Relaxed surfaces of ZrFe2 (Fd-3m)

Miller indices refer to the conventional cell with roughly a = 7.1 Å. A slab's termination, or an adsorbate's site, needn't be the most stable one. Unless it was free, the lattice is the bulk crystal's, which may come from another functional.

A (111) slab with FeZr2 beyond the crystal's formula (13 Fe and 8 Zr atoms, net moment 23.1 μB), relaxed in r2SCAN:
21
Lattice="5.0211 0 0 -2.5105 4.3484 0 0 0 28.324" pbc="T T F"
Zr 3.766 0.725 7.571
Fe 1.255 2.174 8.034
Zr -1.255 3.624 8.571
Fe -0.006 1.446 10.055
Fe 2.517 1.446 10.055
Fe 1.255 3.631 10.055
Zr -1.255 3.624 11.604
Fe 3.766 0.725 12.112
Zr 1.255 2.174 12.617
Fe 0 0 14.162
Fe 2.511 0 14.162
Fe -1.255 2.174 14.162
Zr 1.255 2.174 15.707
Fe -1.255 3.624 16.212
Zr 3.766 0.725 16.72
Fe 1.255 0.717 18.269
Fe -0.006 2.903 18.269
Fe 2.517 2.903 18.269
Zr 3.766 0.725 19.753
Fe 1.255 2.174 20.29
Zr -1.255 3.624 20.753

A (111) slab (28 Fe and 14 Zr atoms, net moment 43.5 μB), relaxed in r2SCAN:
42
Lattice="5.0211 0 0 0 8.6968 0 0 0 28.324" pbc="T T F"
Zr 3.766 5.097 7.613
Fe 1.255 0.73 7.927
Fe 3.766 2.226 8.03
Fe 1.255 6.522 8.076
Zr 1.255 3.544 8.545
Zr 3.766 8.08 8.501
Fe 2.518 5.803 10.047
Fe 5.014 5.803 10.047
Fe 0 1.447 10.084
Fe 2.511 1.447 10.084
Fe 3.766 3.62 10.053
Fe 1.255 7.979 10.072
Zr 1.255 3.617 11.6
Zr 3.766 7.977 11.581
Fe 1.255 0.72 12.122
Fe 3.766 5.074 12.106
Zr 3.766 2.173 12.63
Zr 1.255 6.52 12.606
Fe 0 0 14.162
Fe 2.511 0 14.162
Fe 1.255 2.176 14.172
Fe 0 4.348 14.162
Fe 2.511 4.348 14.162
Fe 3.766 6.52 14.152
Zr 3.766 2.176 15.718
Zr 1.255 6.524 15.694
Fe 1.255 3.623 16.218
Fe 3.766 7.976 16.202
Zr 1.255 0.72 16.743
Zr 3.766 5.079 16.724
Fe 0 7.249 18.24
Fe 2.511 7.249 18.24
Fe 3.766 0.718 18.252
Fe 0.007 2.894 18.277
Fe 2.503 2.894 18.277
Fe 1.255 5.077 18.271
Zr 1.255 0.617 19.823
Zr 3.766 5.152 19.779
Fe 3.766 2.174 20.248
Fe 1.255 6.47 20.294
Fe 3.766 7.967 20.397
Zr 1.255 3.6 20.711

A (111) slab with Zr2 beyond the crystal's formula (24 Fe and 14 Zr atoms, net moment 41.7 μB), relaxed in r2SCAN:
38
Lattice="5.0211 0 0 0 8.6968 0 0 0 28.324" pbc="T T F"
Zr 1.255 0.784 7.736
Fe 3.766 2.088 8.128
Zr 1.255 3.754 8.565
Zr 3.766 7.855 8.617
Fe 1.255 7.944 10.017
Fe 0.007 1.448 10.093
Fe 2.503 1.448 10.093
Fe 3.766 3.63 10.055
Fe 0.009 5.782 10.083
Fe 2.502 5.782 10.083
Zr 1.255 3.626 11.595
Zr 3.766 7.976 11.602
Fe 1.255 0.732 12.128
Fe 3.766 5.07 12.121
Zr 3.766 2.168 12.619
Zr 1.255 6.533 12.62
Fe 0 0 14.162
Fe 2.511 0 14.162
Fe 1.255 2.176 14.166
Fe 0 4.348 14.162
Fe 2.511 4.348 14.162
Fe 3.766 6.521 14.158
Zr 3.766 2.164 15.704
Zr 1.255 6.528 15.705
Fe 1.255 3.627 16.203
Fe 3.766 7.965 16.196
Zr 1.255 0.72 16.722
Zr 3.766 5.071 16.729
Fe 2.519 2.915 18.241
Fe 5.012 2.915 18.241
Fe 2.518 7.249 18.231
Fe 5.014 7.249 18.231
Fe 3.766 0.753 18.307
Fe 1.255 5.067 18.269
Zr 1.255 0.842 19.707
Zr 3.766 4.942 19.759
Fe 1.255 6.609 20.196
Zr 3.766 7.913 20.588

A (111) slab with Zr6 beyond the crystal's formula (24 Fe and 18 Zr atoms, net moment 43.2 μB), relaxed in r2SCAN:
42
Lattice="5.0211 0 0 0 8.6968 0 0 0 28.324" pbc="T T F"
Zr 1.255 0.531 7.512
Zr 3.766 5.235 7.534
Zr 3.766 2.202 7.63
Fe 1.255 6.529 8.103
Zr 1.255 3.656 8.529
Zr 3.766 7.966 8.623
Fe 0.011 1.447 10.031
Fe 2.5 1.447 10.031
Fe 3.766 3.638 10.018
Fe 2.517 5.798 10.08
Fe 5.014 5.798 10.08
Fe 1.255 7.979 10.098
Zr 1.255 3.619 11.567
Zr 3.766 7.982 11.629
Fe 1.255 0.731 12.123
Fe 3.766 5.072 12.117
Zr 3.766 2.182 12.596
Zr 1.255 6.516 12.633
Fe 0 0 14.162
Fe 2.511 0 14.162
Fe 1.255 2.18 14.153
Fe 0 4.348 14.162
Fe 2.511 4.348 14.162
Fe 3.766 6.517 14.171
Zr 3.766 2.181 15.691
Zr 1.255 6.514 15.728
Fe 1.255 3.625 16.207
Fe 3.766 7.965 16.201
Zr 1.255 0.714 16.695
Zr 3.766 5.078 16.757
Fe 3.766 0.717 18.226
Fe 0.007 2.899 18.244
Fe 2.504 2.899 18.244
Fe 1.255 5.059 18.306
Fe 2.521 7.25 18.293
Fe 5.01 7.25 18.293
Zr 1.255 0.731 19.701
Zr 3.766 5.041 19.795
Fe 3.766 2.167 20.221
Zr 1.255 6.495 20.694
Zr 1.255 3.462 20.79
Zr 3.766 8.166 20.812

A (111) slab with FeZr5 beyond the crystal's formula (11 Fe and 10 Zr atoms, net moment 18.5 μB), relaxed in r2SCAN:
21
Lattice="5.0211 0 0 -2.5105 4.3484 0 0 0 28.324" pbc="T T F"
Zr 3.766 0.725 7.568
Zr 1.255 2.174 7.609
Zr -1.255 3.624 8.587
Fe -0.005 1.447 10.069
Fe 2.515 1.447 10.069
Fe 1.255 3.629 10.069
Zr -1.255 3.624 11.597
Fe 3.766 0.725 12.13
Zr 1.255 2.174 12.616
Fe 0 0 14.162
Fe 2.511 0 14.162
Fe -1.255 2.174 14.162
Zr 1.255 2.174 15.708
Fe -1.255 3.624 16.194
Zr 3.766 0.725 16.727
Fe 1.255 0.719 18.255
Fe -0.005 2.902 18.255
Fe 2.515 2.902 18.255
Zr 3.766 0.725 19.737
Zr 1.255 2.174 20.715
Zr -1.255 3.624 20.756
